Relaxed structures from a DFT study of Te on Si's site at the 90° Shockley partial in Si (Fd-3m)

They can include metastable forms and reference structures, such as a clean host or a free molecule. Learned potentials proposed many of the starting structures, and made any amorphous part.

The defect in the dipole's cell (Si575Te, charge +1, net moment 1 μB), relaxed in r2SCAN:
576
Lattice="18.8602 -18.9094 0.0129 21.0645 18.9094 -0.0214 0 0 15.3992" pbc="T T T"
Si 19.643 -16.148 0.015
Si 21.83 -15.347 0.018
Si 15.072 -12.996 0.011
Si 21.738 -12.99 0.014
Si 17.293 -12.202 0.015
Si 23.923 -12.161 0.015
Si 10.545 -9.871 0.014
Si 17.26 -9.838 0.013
Si 23.897 -9.819 0.013
Si 19.486 -9.054 0.014
Si 19.512 -6.696 0.017
Si 26.126 -6.701 0.012
Si 28.343 -5.957 0.032
Si 8.26 -5.884 0.009
Si 15.067 -5.899 0.008
Si 21.738 -5.907 0.018
Si 21.83 -3.551 0.022
Si 15.163 -3.533 0.009
Si 3.683 -2.756 0.016
Si 17.436 -2.759 0.012
Si 24.059 -2.761 0.032
Si 17.726 -0.409 0.02
Si 24.263 -0.409 0.024
Si 1.088 0.399 0.023
Si 19.961 0.401 0.01
Si 20.247 2.749 0.015
Si 26.973 2.737 0.007
Si 34.019 2.704 0.005
Si 7.338 2.791 0.003
Si 13.74 2.893 0.021
Si 29.32 3.406 0.037
Si 36.228 3.55 -0.003
Si 15.949 3.603 0.012
Si 22.493 3.551 0.019
Si 29.352 5.814 0.014
Si 16.014 5.937 0.012
Si 22.611 5.909 0.01
Si 31.603 6.633 -0.006
Si 18.223 6.711 0.007
Si 24.855 6.684 0.014
Si 11.646 9.061 -0.008
Si 18.249 9.056 0.004
Si 24.891 9.05 0.004
Si 13.854 9.817 0.024
Si 27.128 9.828 0.012
Si 20.456 9.851 -0.002
Si 20.425 12.206 -0.008
Si 27.104 12.204 -0.001
Si 22.633 12.997 -0.008
Si 22.541 15.355 -0.012
Si 18.116 16.134 -0.017
Si 28.41 -3.612 0.08
Si 30.616 -2.868 0.131
Si 3.352 -0.397 0.077
Si 7.629 0.428 0.071
Si 26.462 0.43 0.117
Si 13.838 12.148 0.053
Si 13.343 0.612 0.268
Si 31.126 -0.62 0.613
Si 11.131 0.616 1.259
Si 33.335 -0.607 1.634
Si 11.717 -3.426 1.808
Si 10.575 2.868 1.763
Si 16.328 -16.145 1.934
Si 18.528 -15.343 1.94
Si 18.424 -12.987 1.937
Si 25.023 -12.959 1.925
Si 13.896 -12.257 1.934
Si 20.631 -12.197 1.938
Si 13.891 -9.865 1.929
Si 20.596 -9.842 1.936
Si 27.187 -9.82 1.912
Si 16.131 -9.065 1.94
Si 29.407 -9.104 1.93
Si 9.43 -9.043 1.94
Si 22.804 -9.044 1.94
Si 29.409 -6.785 1.944
Si 16.162 -6.689 1.945
Si 22.829 -6.694 1.941
Si 9.435 -6.638 1.929
Si 18.408 -5.911 1.944
Si 25.045 -5.915 1.936
Si 11.686 -5.825 1.87
Si 25.128 -3.564 1.948
Si 4.837 -3.534 1.945
Si 33.756 -2.894 1.913
Si 20.753 -2.754 1.949
Si 14.054 -2.703 1.913
Si 27.575 -0.431 1.949
Si 23.215 0.412 1.948
Si 37.727 0.406 1.905
Si 4.076 2.761 1.933
Si 16.96 2.752 1.942
Si 23.589 2.754 1.942
Si 32.734 3.384 1.92
Si 19.184 3.548 1.943
Si 6.226 3.608 1.906
Si 12.709 3.729 1.925
Si 32.719 5.799 1.915
Si 19.293 5.902 1.933
Si 25.975 5.891 1.939
Si 12.734 6.036 1.933
Si 14.95 6.733 1.937
Si 21.516 6.701 1.934
Si 8.341 6.767 1.865
Si 28.266 9.027 1.934
Si 14.958 9.06 1.944
Si 21.555 9.06 1.927
Si 17.155 9.846 1.928
Si 23.779 9.849 1.927
Si 17.124 12.189 1.922
Si 23.757 12.213 1.921
Si 19.315 12.988 1.918
Si 25.981 13.009 1.924
Si 19.221 15.338 1.907
Si 21.404 16.144 1.911
Si 21.094 18.503 1.92
Si 31.601 -6.019 2.011
Si 18.506 -3.548 1.951
Si 27.339 -2.788 1.976
Si 7.059 -2.705 1.955
Si 14.523 -0.375 2.015
Si 20.975 -0.398 1.959
Si 4.481 0.415 1.998
Si 16.739 0.399 1.97
Si 30.381 2.642 2.021
Si 25.879 3.522 1.955
Si 28.246 6.626 1.956
Si 31.586 -3.695 2.071
Si 6.793 -0.339 2.107
Si 29.793 0.337 2.276
Si 11.231 -0.342 3.466
Si 34.268 0.337 3.644
Si 9.466 3.684 3.698
Si 26.088 -9.072 3.844
Si 12.775 -9.033 3.846
Si 12.79 -6.634 3.826
Si 10.658 -2.65 3.756
Si 36.578 -0.417 3.765
Si 1.11 0.406 3.841
Si 26.494 0.376 3.837
Si 33.991 2.701 3.815
Si 13.68 2.781 3.832
Si 36.213 3.533 3.828
Si 9.449 6.008 3.767
Si 31.607 6.633 3.849
Si 18.239 9.037 3.849
Si 20.418 12.195 3.844
Si 27.148 12.253 3.844
Si 22.624 12.987 3.843
Si 22.526 15.343 3.835
Si 18.116 16.146 3.827
Si 19.649 -16.145 3.865
Si 21.834 -15.341 3.869
Si 15.065 -13.011 3.854
Si 21.734 -12.991 3.863
Si 17.289 -12.214 3.86
Si 23.926 -12.194 3.86
Si 10.546 -9.872 3.86
Si 23.889 -9.852 3.86
Si 17.261 -9.849 3.86
Si 19.486 -9.062 3.861
Si 19.517 -6.702 3.863
Si 26.092 -6.745 3.858
Si 28.306 -6.044 3.858
Si 15.051 -5.872 3.868
Si 21.741 -5.906 3.865
Si 8.323 -5.804 3.862
Si 28.332 -3.737 3.871
Si 21.84 -3.552 3.866
Si 34.825 -3.611 3.865
Si 15.121 -3.496 3.876
Si 8.311 -3.389 3.854
Si 3.66 -2.766 3.861
Si 24.064 -2.758 3.866
Si 17.412 -2.745 3.878
Si 3.34 -0.405 3.868
Si 17.693 -0.394 3.944
Si 24.276 -0.405 3.856
Si 13.426 0.424 3.908
Si 19.95 0.403 3.912
Si 26.978 2.703 3.89
Si 20.254 2.752 3.87
Si 7.293 2.893 3.858
Si 15.897 3.549 3.862
Si 22.502 3.553 3.867
Si 29.354 5.822 3.91
Si 15.993 5.899 3.86
Si 22.619 5.914 3.858
Si 18.205 6.687 3.856
Si 24.864 6.699 3.859
Si 11.642 6.77 3.855
Si 11.641 9.089 3.862
Si 24.907 9.071 3.851
Si 13.859 9.81 3.873
Si 20.446 9.839 3.852
Si 27.15 9.861 3.852
Si 13.849 12.132 3.899
Si 16.025 12.955 3.853
Si 30.468 -2.877 4
Si 29.319 3.422 3.968
Si 7.703 0.603 4.123
Si 29.908 -0.625 4.487
Si 9.905 0.608 5.127
Si 27.711 -0.615 5.549
Si 10.442 2.852 5.631
Si 11.707 -3.436 5.742
Si 33.44 -0.429 5.676
Si 37.702 0.396 5.691
Si 8.355 6.748 5.717
Si 21.107 18.511 5.735
Si 16.303 -16.155 5.778
Si 18.51 -15.356 5.788
Si 18.414 -12.997 5.788
Si 25.022 -12.944 5.799
Si 13.943 -12.206 5.779
Si 20.622 -12.207 5.789
Si 20.587 -9.852 5.789
Si 13.915 -9.831 5.769
Si 27.195 -9.829 5.764
Si 22.795 -9.06 5.784
Si 29.4 -9.067 5.796
Si 9.43 -9.047 5.787
Si 16.151 -9.048 5.783
Si 16.179 -6.681 5.782
Si 22.816 -6.714 5.789
Si 29.401 -6.745 5.802
Si 9.433 -6.646 5.785
Si 31.608 -6.01 5.828
Si 18.424 -5.906 5.787
Si 25.027 -5.943 5.783
Si 11.68 -5.833 5.764
Si 4.822 -3.551 5.777
Si 25.091 -3.607 5.789
Si 18.528 -3.548 5.789
Si 27.301 -2.896 5.776
Si 20.777 -2.75 5.793
Si 33.713 -2.794 5.766
Si 7.029 -2.708 5.77
Si 14.013 -2.697 5.825
Si 21.052 -0.401 5.81
Si 4.321 0.409 5.819
Si 23.291 0.408 5.801
Si 16.945 2.748 5.794
Si 4.079 2.773 5.782
Si 23.593 2.757 5.792
Si 19.177 3.543 5.79
Si 25.866 3.535 5.791
Si 32.863 3.508 5.773
Si 6.235 3.631 5.802
Si 12.654 3.583 5.759
Si 12.701 5.928 5.766
Si 19.29 5.901 5.784
Si 25.969 5.901 5.785
Si 32.787 5.882 5.768
Si 14.916 6.686 5.783
Si 21.516 6.695 5.783
Si 28.226 6.669 5.803
Si 14.943 9.022 5.789
Si 21.554 9.054 5.776
Si 28.258 9.053 5.783
Si 17.146 9.814 5.773
Si 23.778 9.841 5.776
Si 17.128 12.156 5.763
Si 23.752 12.204 5.768
Si 19.311 12.988 5.765
Si 25.974 12.994 5.768
Si 19.225 15.345 5.753
Si 21.411 16.148 5.759
Si 31.59 -3.688 5.867
Si 6.528 -0.374 5.883
Si 16.571 0.407 5.865
Si 30.639 2.68 5.868
Si 14.253 -0.335 5.958
Si 31.255 0.372 6.096
Si 9.812 -0.373 7.311
Si 10.407 -2.681 7.598
Si 36.735 -0.411 7.649
Si 26.779 0.34 7.558
Si 34.526 0.37 7.579
Si 9.462 3.676 7.59
Si 9.439 5.999 7.645
Si 19.642 -16.148 7.714
Si 21.829 -15.347 7.718
Si 15.074 -12.995 7.709
Si 21.738 -12.99 7.714
Si 17.295 -12.201 7.715
Si 23.923 -12.161 7.715
Si 10.55 -9.862 7.713
Si 17.263 -9.836 7.713
Si 23.899 -9.819 7.712
Si 12.786 -9.051 7.696
Si 19.489 -9.051 7.714
Si 26.106 -9.039 7.689
Si 12.814 -6.667 7.676
Si 19.519 -6.691 7.717
Si 26.13 -6.7 7.705
Si 8.26 -5.883 7.709
Si 15.07 -5.896 7.708
Si 21.748 -5.9 7.715
Si 28.343 -5.937 7.725
Si 28.396 -3.593 7.728
Si 34.826 -3.636 7.661
Si 8.185 -3.51 7.698
Si 15.166 -3.531 7.71
Si 21.853 -3.542 7.719
Si 3.684 -2.756 7.716
Si 17.44 -2.756 7.714
Si 24.089 -2.749 7.71
Si 17.735 -0.407 7.726
Si 24.455 -0.408 7.66
Si 1.086 0.398 7.722
Si 19.976 0.4 7.715
Si 20.253 2.749 7.716
Si 27.027 2.701 7.671
Si 34.023 2.705 7.698
Si 7.337 2.791 7.703
Si 13.737 2.894 7.722
Si 29.336 3.443 7.724
Si 22.502 3.548 7.714
Si 15.946 3.605 7.714
Si 36.231 3.55 7.695
Si 29.364 5.837 7.71
Si 16.013 5.939 7.712
Si 22.614 5.907 7.71
Si 31.613 6.647 7.692
Si 11.643 6.74 7.686
Si 18.221 6.713 7.707
Si 24.857 6.684 7.71
Si 11.644 9.062 7.693
Si 18.248 9.058 7.704
Si 24.892 9.051 7.704
Si 13.857 9.804 7.712
Si 27.128 9.829 7.711
Si 20.455 9.853 7.699
Si 13.844 12.129 7.728
Si 20.425 12.208 7.692
Si 27.104 12.205 7.699
Si 16.029 12.937 7.678
Si 22.633 12.999 7.693
Si 22.541 15.356 7.688
Si 18.118 16.135 7.675
Si 30.612 -2.87 7.825
Si 3.351 -0.397 7.777
Si 7.628 0.428 7.771
Si 13.338 0.613 7.97
Si 31.17 -0.62 8.254
Si 11.127 0.617 8.96
Si 33.343 -0.613 9.333
Si 11.717 -3.425 9.507
Si 10.573 2.869 9.464
Si 16.327 -16.145 9.634
Si 18.528 -15.343 9.64
Si 18.425 -12.986 9.637
Si 25.023 -12.958 9.625
Si 13.903 -12.251 9.634
Si 20.632 -12.195 9.637
Si 13.895 -9.86 9.628
Si 20.599 -9.839 9.636
Si 27.186 -9.819 9.611
Si 16.135 -9.061 9.64
Si 29.403 -9.097 9.631
Si 9.432 -9.041 9.64
Si 22.808 -9.039 9.639
Si 29.405 -6.777 9.634
Si 16.167 -6.685 9.644
Si 22.838 -6.688 9.638
Si 9.435 -6.637 9.629
Si 18.415 -5.906 9.643
Si 25.055 -5.906 9.631
Si 11.686 -5.824 9.569
Si 25.151 -3.553 9.632
Si 4.835 -3.534 9.646
Si 18.518 -3.543 9.649
Si 33.775 -2.899 9.604
Si 14.053 -2.702 9.612
Si 20.771 -2.75 9.641
Si 21.05 -0.399 9.635
Si 27.665 -0.427 9.589
Si 23.33 0.397 9.588
Si 37.719 0.405 9.6
Si 23.614 2.748 9.628
Si 4.075 2.762 9.633
Si 16.96 2.755 9.642
Si 32.751 3.397 9.616
Si 19.185 3.55 9.639
Si 25.905 3.504 9.611
Si 6.226 3.609 9.606
Si 12.707 3.73 9.626
Si 32.727 5.809 9.613
Si 19.293 5.904 9.632
Si 25.987 5.88 9.624
Si 12.733 6.037 9.633
Si 14.948 6.735 9.637
Si 21.516 6.702 9.631
Si 8.34 6.768 9.566
Si 28.267 9.031 9.635
Si 14.957 9.061 9.642
Si 21.554 9.061 9.627
Si 17.154 9.847 9.627
Si 23.779 9.849 9.626
Si 17.123 12.189 9.619
Si 23.757 12.214 9.621
Si 19.313 12.99 9.617
Si 25.98 13.009 9.624
Si 19.218 15.339 9.604
Si 21.402 16.145 9.61
Si 21.088 18.504 9.618
Si 31.614 -6.064 9.687
Si 31.629 -3.756 9.713
Si 27.37 -2.778 9.653
Si 7.058 -2.705 9.656
Si 14.521 -0.374 9.714
Si 4.48 0.415 9.698
Si 16.737 0.401 9.668
Si 30.405 2.674 9.699
Si 28.252 6.631 9.653
Si 6.793 -0.339 9.807
Si 29.875 0.365 9.89
Si 11.229 -0.343 11.166
Si 34.265 0.336 11.348
Si 26.499 0.441 11.413
Si 9.465 3.684 11.398
Si 26.094 -9.061 11.545
Si 12.777 -9.032 11.545
Si 12.791 -6.633 11.525
Si 28.384 -3.703 11.544
Si 10.657 -2.65 11.455
Si 36.577 -0.416 11.468
Si 1.106 0.407 11.54
Si 33.99 2.7 11.517
Si 13.68 2.782 11.531
Si 22.51 3.548 11.55
Si 36.213 3.531 11.529
Si 9.448 6.009 11.467
Si 31.612 6.634 11.549
Si 24.87 6.689 11.547
Si 18.238 9.039 11.549
Si 24.909 9.064 11.546
Si 20.416 12.196 11.543
Si 27.147 12.252 11.544
Si 22.622 12.987 11.543
Si 22.522 15.343 11.536
Si 18.118 16.147 11.527
Si 19.649 -16.144 11.565
Si 21.835 -15.339 11.569
Si 15.066 -13.011 11.554
Si 21.736 -12.988 11.563
Si 17.29 -12.213 11.56
Si 23.928 -12.189 11.56
Si 10.548 -9.871 11.56
Si 17.263 -9.848 11.56
Si 23.894 -9.844 11.56
Si 19.489 -9.059 11.561
Si 19.522 -6.699 11.562
Si 26.102 -6.728 11.556
Si 28.319 -6.024 11.561
Si 15.053 -5.871 11.566
Si 21.748 -5.902 11.562
Si 8.323 -5.805 11.563
Si 34.83 -3.614 11.564
Si 15.123 -3.494 11.573
Si 21.848 -3.547 11.564
Si 8.31 -3.389 11.554
Si 30.57 -2.954 11.648
Si 3.658 -2.765 11.561
Si 24.081 -2.759 11.551
Si 17.416 -2.744 11.572
Si 3.337 -0.405 11.567
Si 17.709 -0.394 11.627
Si 24.3 -0.407 11.562
Si 13.425 0.425 11.605
Si 19.977 0.4 11.579
Si 26.988 2.75 11.583
Si 20.261 2.751 11.561
Si 7.292 2.893 11.558
Si 15.897 3.552 11.562
Si 29.359 5.826 11.607
Si 15.991 5.903 11.561
Si 22.623 5.911 11.551
Si 18.205 6.689 11.555
Si 11.641 6.771 11.555
Si 11.641 9.091 11.56
Si 13.861 9.807 11.575
Si 20.445 9.84 11.551
Si 27.15 9.859 11.552
Si 13.852 12.127 11.598
Si 16.027 12.953 11.553
Si 29.336 3.425 11.658
Si 7.703 0.604 11.823
Si 30.322 -0.674 11.935
Si 9.905 0.608 12.826
Si 10.443 2.852 13.33
Si 11.708 -3.436 13.44
Te 27.849 -0.469 13.43
Si 33.463 -0.427 13.396
Si 37.701 0.396 13.394
Si 8.356 6.75 13.417
Si 21.107 18.511 13.436
Si 16.303 -16.155 13.48
Si 18.511 -15.354 13.488
Si 18.415 -12.995 13.488
Si 25.023 -12.942 13.498
Si 13.939 -12.211 13.48
Si 20.624 -12.204 13.489
Si 13.912 -9.835 13.469
Si 20.59 -9.847 13.489
Si 27.196 -9.826 13.463
Si 16.148 -9.05 13.482
Si 22.8 -9.053 13.484
Si 29.402 -9.067 13.495
Si 9.429 -9.049 13.487
Si 16.177 -6.683 13.48
Si 22.82 -6.703 13.49
Si 29.407 -6.743 13.504
Si 9.433 -6.648 13.484
Si 31.616 -6.018 13.537
Si 18.422 -5.908 13.485
Si 25.038 -5.933 13.487
Si 11.68 -5.834 13.463
Si 4.82 -3.551 13.477
Si 25.079 -3.584 13.496
Si 18.524 -3.549 13.485
Si 27.334 -3.005 13.5
Si 20.774 -2.751 13.488
Si 33.729 -2.794 13.472
Si 7.028 -2.709 13.469
Si 14.014 -2.697 13.522
Si 21.037 -0.4 13.496
Si 4.32 0.409 13.518
Si 23.266 0.42 13.486
Si 16.947 2.748 13.489
Si 4.079 2.774 13.481
Si 23.58 2.765 13.489
Si 19.181 3.541 13.483
Si 25.851 3.539 13.492
Si 32.855 3.497 13.475
Si 6.235 3.632 13.501
Si 12.655 3.583 13.458
Si 12.702 5.928 13.465
Si 19.291 5.9 13.48
Si 25.967 5.904 13.484
Si 32.781 5.873 13.47
Si 14.915 6.691 13.486
Si 21.518 6.692 13.478
Si 28.227 6.661 13.505
Si 14.941 9.029 13.497
Si 28.258 9.048 13.484
Si 21.554 9.052 13.473
Si 17.146 9.815 13.475
Si 23.779 9.837 13.472
Si 17.126 12.157 13.466
Si 23.752 12.201 13.465
Si 19.309 12.988 13.466
Si 25.973 12.993 13.467
Si 19.222 15.345 13.457
Si 21.408 16.148 13.461
Si 31.613 -3.7 13.581
Si 6.527 -0.374 13.582
Si 16.578 0.406 13.552
Si 30.628 2.661 13.565
Si 14.257 -0.335 13.651
Si 31.271 0.357 13.811
Si 9.812 -0.373 15.011
Si 10.408 -2.682 15.297
Si 34.538 0.375 15.296
Si 9.463 3.676 15.289
Si 9.441 5.999 15.344
Si 12.782 -9.058 15.396
Si 26.105 -9.041 15.389
Si 12.811 -6.671 15.375
Si 34.822 -3.635 15.376
Si 8.185 -3.51 15.397
Si 36.742 -0.411 15.358
Si 11.645 6.739 15.384
Si 16.029 12.939 15.382
